Relaxed structures from a DFT study of these cases, among others:
- a parallel bilayer of ZrSe2 in AbC AbC stacking; sites lettered from the bottom, anions in capitals
- a parallel bilayer of ZrSe2 in AbC BcA stacking; sites lettered from the bottom, anions in capitals
- a parallel bilayer of ZrSe2 midway between AbC AbC and AbC BcA stacking; sites lettered from the bottom, anions in capitals
- a parallel bilayer of ZrSe2 in AbC CaB stacking; sites lettered from the bottom, anions in capitals
- a parallel bilayer of ZrSe2 sliding from AbC AbC to AbC BcA stacking; sites lettered from the bottom, anions in capitals
- a parallel bilayer of ZrSe2 with its upper layer shifted 1/6 of the cell's long diagonal from AbC CaB stacking; sites lettered from the bottom, anions in capitals
- a parallel bilayer of ZrSe2 with its upper layer shifted 5/12 of the cell's long diagonal from AbC CaB stacking; sites lettered from the bottom, anions in capitals
- a parallel bilayer of ZrSe2 with its upper layer shifted 7/12 of the cell's long diagonal from AbC CaB stacking; sites lettered from the bottom, anions in capitals

They can include metastable forms, forms that only their symmetry keeps from distorting, and reference structures, such as a clean host or a free molecule. Many lattices were held, and may come from another functional.

A free-standing sheet (4 Se and 2 Zr atoms), relaxed in r2SCAN+rVV10:
6
Lattice="3.2835 -1.8957 0 3.2835 1.8957 0 0 0 24" pbc="T T F"
Se 0 0 7.02
Zr 2.189 0 8.589
Se 4.378 0 10.156
Se 4.378 0 13.844
Zr 0 0 15.411
Se 2.189 0 16.98

A free-standing sheet (4 Se and 2 Zr atoms), relaxed in r2SCAN+rVV10 with the layers' lateral shift held:
6
Lattice="3.2835 -1.8957 0 3.2835 1.8957 0 0 0 24" pbc="T T F"
Se 0.001 0 7.142
Zr 2.193 0 8.711
Se 4.373 0 10.279
Se 5.477 0 13.721
Zr 1.091 0 15.289
Se 3.282 0 16.858

A free-standing sheet (4 Se and 2 Zr atoms), relaxed in r2SCAN+rVV10:
6
Lattice="3.2835 -1.8957 0 3.2835 1.8957 0 0 0 24" pbc="T T F"
Se 0 0 7.324
Zr 2.189 0 8.893
Se 4.378 0 10.462
Se 0 0 13.538
Zr 2.189 0 15.107
Se 4.378 0 16.676

A free-standing sheet (4 Se and 2 Zr atoms), relaxed in r2SCAN+rVV10 with the layers' lateral shift held:
6
Lattice="3.2835 -1.8957 0 3.2835 1.8957 0 0 0 24" pbc="T T F"
Se 6.565 0 7.285
Zr 2.188 0 8.854
Se 4.38 0 10.423
Se 0.545 0 13.577
Zr 2.737 0 15.146
Se 4.927 0 16.715

A free-standing sheet (4 Se and 2 Zr atoms), relaxed in r2SCAN+rVV10 with the layers' lateral shift held:
6
Lattice="3.2835 -1.8957 0 3.2835 1.8957 0 0 0 24" pbc="T T F"
Se 6.566 0 7.238
Zr 2.189 0 8.807
Se 4.379 0 10.375
Se 1.094 0 13.625
Zr 3.283 0 15.193
Se 5.473 0 16.762

A free-standing sheet (4 Se and 2 Zr atoms), relaxed in r2SCAN+rVV10 with the layers' lateral shift held:
6
Lattice="3.2835 -1.8957 0 3.2835 1.8957 0 0 0 24" pbc="T T F"
Se 0 0 7.229
Zr 2.19 0 8.797
Se 4.377 0 10.366
Se 1.643 0 13.634
Zr 3.83 0 15.203
Se 6.02 0 16.771

A free-standing sheet (4 Se and 2 Zr atoms), relaxed in r2SCAN+rVV10:
6
Lattice="3.2835 -1.8957 0 3.2835 1.8957 0 0 0 24" pbc="T T F"
Se 0 0 7.243
Zr 2.189 0 8.811
Se 4.378 0 10.38
Se 2.189 0 13.62
Zr 4.378 0 15.189
Se 0 0 16.757

A free-standing sheet (4 Se and 2 Zr atoms), relaxed in r2SCAN+rVV10 with the layers' lateral shift held:
6
Lattice="3.2835 -1.8957 0 3.2835 1.8957 0 0 0 24" pbc="T T F"
Se 6.566 0 7.127
Zr 2.186 0 8.696
Se 4.382 0 10.264
Se 3.28 0 13.736
Zr 5.476 0 15.304
Se 1.095 0 16.873

A free-standing sheet (4 Se and 2 Zr atoms), relaxed in rev-vdW-DF2:
6
Lattice="3.2635 -1.8842 0 3.2635 1.8842 0 0 0 24" pbc="T T F"
Se 0 0 7.036
Zr 2.176 0 8.628
Se 4.351 0 10.217
Se 4.351 0 13.783
Zr 0 0 15.372
Se 2.176 0 16.964

A free-standing sheet (4 Se and 2 Zr atoms), relaxed in rev-vdW-DF2 with the layers' lateral shift held:
6
Lattice="3.2635 -1.8842 0 3.2635 1.8842 0 0 0 24" pbc="T T F"
Se 0.001 0 7.156
Zr 2.18 0 8.747
Se 4.346 0 10.338
Se 5.444 0 13.662
Zr 1.084 0 15.253
Se 3.263 0 16.844

A free-standing sheet (4 Se and 2 Zr atoms), relaxed in rev-vdW-DF2:
6
Lattice="3.2635 -1.8842 0 3.2635 1.8842 0 0 0 24" pbc="T T F"
Se 0 0 7.334
Zr 2.176 0 8.926
Se 4.351 0 10.519
Se 0 0 13.481
Zr 2.176 0 15.074
Se 4.351 0 16.666

A free-standing sheet (4 Se and 2 Zr atoms), relaxed in rev-vdW-DF2 with the layers' lateral shift held:
6
Lattice="3.2635 -1.8842 0 3.2635 1.8842 0 0 0 24" pbc="T T F"
Se 6.525 0 7.294
Zr 2.175 0 8.886
Se 4.354 0 10.478
Se 0.542 0 13.522
Zr 2.72 0 15.114
Se 4.897 0 16.706

A free-standing sheet (4 Se and 2 Zr atoms), relaxed in rev-vdW-DF2 with the layers' lateral shift held:
6
Lattice="3.2635 -1.8842 0 3.2635 1.8842 0 0 0 24" pbc="T T F"
Se 6.526 0 7.242
Zr 2.176 0 8.833
Se 4.352 0 10.425
Se 1.087 0 13.575
Zr 3.263 0 15.167
Se 5.441 0 16.758

A free-standing sheet (4 Se and 2 Zr atoms), relaxed in rev-vdW-DF2 with the layers' lateral shift held:
6
Lattice="3.2635 -1.8842 0 3.2635 1.8842 0 0 0 24" pbc="T T F"
Se 0 0 7.228
Zr 2.176 0 8.818
Se 4.351 0 10.411
Se 1.632 0 13.589
Zr 3.807 0 15.182
Se 5.983 0 16.772

A free-standing sheet (4 Se and 2 Zr atoms), relaxed in rev-vdW-DF2:
6
Lattice="3.2635 -1.8842 0 3.2635 1.8842 0 0 0 24" pbc="T T F"
Se 0 0 7.237
Zr 2.176 0 8.828
Se 4.351 0 10.421
Se 2.176 0 13.579
Zr 4.351 0 15.172
Se 0 0 16.763

A free-standing sheet (4 Se and 2 Zr atoms), relaxed in rev-vdW-DF2 with the layers' lateral shift held:
6
Lattice="3.2635 -1.8842 0 3.2635 1.8842 0 0 0 24" pbc="T T F"
Se 0 0 7.134
Zr 2.171 0 8.725
Se 4.356 0 10.316
Se 3.259 0 13.684
Zr 5.443 0 15.275
Se 1.088 0 16.866

A free-standing sheet (4 Se and 2 Zr atoms), relaxed in optB86b-vdW:
6
Lattice="3.2589 -1.8815 0 3.2589 1.8815 0 0 0 24" pbc="T T F"
Se 0 0 7.03
Zr 2.173 0 8.624
Se 4.345 0 10.216
Se 4.345 0 13.784
Zr 0 0 15.376
Se 2.173 0 16.97

A free-standing sheet (4 Se and 2 Zr atoms), relaxed in optB86b-vdW with the layers' lateral shift held:
6
Lattice="3.2589 -1.8815 0 3.2589 1.8815 0 0 0 24" pbc="T T F"
Se 0.001 0 7.148
Zr 2.177 0 8.742
Se 4.34 0 10.335
Se 5.437 0 13.665
Zr 1.082 0 15.258
Se 3.258 0 16.852

A free-standing sheet (4 Se and 2 Zr atoms), relaxed in optB86b-vdW:
6
Lattice="3.2589 -1.8815 0 3.2589 1.8815 0 0 0 24" pbc="T T F"
Se 0 0 7.327
Zr 2.173 0 8.92
Se 4.345 0 10.516
Se 0 0 13.484
Zr 2.173 0 15.08
Se 4.345 0 16.673

A free-standing sheet (4 Se and 2 Zr atoms), relaxed in optB86b-vdW with the layers' lateral shift held:
6
Lattice="3.2589 -1.8815 0 3.2589 1.8815 0 0 0 24" pbc="T T F"
Se 6.516 0 7.287
Zr 2.172 0 8.881
Se 4.348 0 10.475
Se 0.541 0 13.525
Zr 2.716 0 15.119
Se 4.89 0 16.713

A free-standing sheet (4 Se and 2 Zr atoms), relaxed in optB86b-vdW with the layers' lateral shift held:
6
Lattice="3.2589 -1.8815 0 3.2589 1.8815 0 0 0 24" pbc="T T F"
Se 6.517 0 7.234
Zr 2.173 0 8.828
Se 4.346 0 10.422
Se 1.085 0 13.578
Zr 3.259 0 15.172
Se 5.433 0 16.766

A free-standing sheet (4 Se and 2 Zr atoms), relaxed in optB86b-vdW with the layers' lateral shift held:
6
Lattice="3.2589 -1.8815 0 3.2589 1.8815 0 0 0 24" pbc="T T F"
Se 0 0 7.221
Zr 2.173 0 8.814
Se 4.345 0 10.409
Se 1.63 0 13.591
Zr 3.801 0 15.186
Se 5.975 0 16.779

A free-standing sheet (4 Se and 2 Zr atoms), relaxed in optB86b-vdW:
6
Lattice="3.2589 -1.8815 0 3.2589 1.8815 0 0 0 24" pbc="T T F"
Se 0 0 7.23
Zr 2.173 0 8.823
Se 4.345 0 10.418
Se 2.173 0 13.582
Zr 4.345 0 15.177
Se 0 0 16.77

A free-standing sheet (4 Se and 2 Zr atoms), relaxed in optB86b-vdW with the layers' lateral shift held:
6
Lattice="3.2589 -1.8815 0 3.2589 1.8815 0 0 0 24" pbc="T T F"
Se 0 0 7.127
Zr 2.168 0 8.721
Se 4.35 0 10.314
Se 3.255 0 13.686
Zr 5.436 0 15.279
Se 1.086 0 16.873

A free-standing sheet (4 Se and 2 Zr atoms), relaxed in LDA:
6
Lattice="3.2124 -1.8547 0 3.2124 1.8547 0 0 0 24" pbc="T T F"
Se 0 0 7.137
Zr 2.142 0 8.713
Se 4.283 0 10.287
Se 4.283 0 13.713
Zr 0 0 15.287
Se 2.142 0 16.863

A free-standing sheet (4 Se and 2 Zr atoms), relaxed in LDA with the layers' lateral shift held:
6
Lattice="3.2124 -1.8547 0 3.2124 1.8547 0 0 0 24" pbc="T T F"
Se 0.001 0 7.258
Zr 2.144 0 8.834
Se 4.28 0 10.41
Se 5.357 0 13.59
Zr 1.068 0 15.166
Se 3.212 0 16.742

A free-standing sheet (4 Se and 2 Zr atoms), relaxed in LDA:
6
Lattice="3.2124 -1.8547 0 3.2124 1.8547 0 0 0 24" pbc="T T F"
Se 0 0 7.444
Zr 2.142 0 9.018
Se 4.283 0 10.6
Se 0 0 13.4
Zr 2.142 0 14.982
Se 4.283 0 16.556

A free-standing sheet (4 Se and 2 Zr atoms), relaxed in LDA with the layers' lateral shift held:
6
Lattice="3.2124 -1.8547 0 3.2124 1.8547 0 0 0 24" pbc="T T F"
Se 6.423 0 7.404
Zr 2.142 0 8.979
Se 4.285 0 10.559
Se 0.533 0 13.441
Zr 2.677 0 15.021
Se 4.821 0 16.596

A free-standing sheet (4 Se and 2 Zr atoms), relaxed in LDA with the layers' lateral shift held:
6
Lattice="3.2124 -1.8547 0 3.2124 1.8547 0 0 0 24" pbc="T T F"
Se 6.423 0 7.344
Zr 2.142 0 8.918
Se 4.284 0 10.497
Se 1.07 0 13.503
Zr 3.212 0 15.082
Se 5.356 0 16.656

A free-standing sheet (4 Se and 2 Zr atoms), relaxed in LDA with the layers' lateral shift held:
6
Lattice="3.2124 -1.8547 0 3.2124 1.8547 0 0 0 24" pbc="T T F"
Se 6.424 0 7.321
Zr 2.142 0 8.895
Se 4.283 0 10.474
Se 1.606 0 13.526
Zr 3.747 0 15.105
Se 5.89 0 16.679

A free-standing sheet (4 Se and 2 Zr atoms), relaxed in LDA:
6
Lattice="3.2124 -1.8547 0 3.2124 1.8547 0 0 0 24" pbc="T T F"
Se 0 0 7.326
Zr 2.142 0 8.899
Se 4.283 0 10.479
Se 2.142 0 13.521
Zr 4.283 0 15.101
Se 0 0 16.674

A free-standing sheet (4 Se and 2 Zr atoms), relaxed in LDA with the layers' lateral shift held:
6
Lattice="3.2124 -1.8547 0 3.2124 1.8547 0 0 0 24" pbc="T T F"
Se 0.001 0 7.228
Zr 2.139 0 8.803
Se 4.285 0 10.379
Se 3.21 0 13.621
Zr 5.357 0 15.197
Se 1.07 0 16.772

A free-standing sheet (4 Se and 2 Zr atoms), relaxed in r2SCAN+rVV10 with the layers' lateral shift held:
6
Lattice="3.2835 -1.8957 0 3.2835 1.8957 0 0 0 24" pbc="T T F"
Se 3.283 1.893 7.196
Zr 2.189 -0.002 8.765
Se 4.378 0.004 10.333
Se 1.094 0.47 13.667
Zr 3.283 0.476 15.235
Se 5.473 0.476 16.804
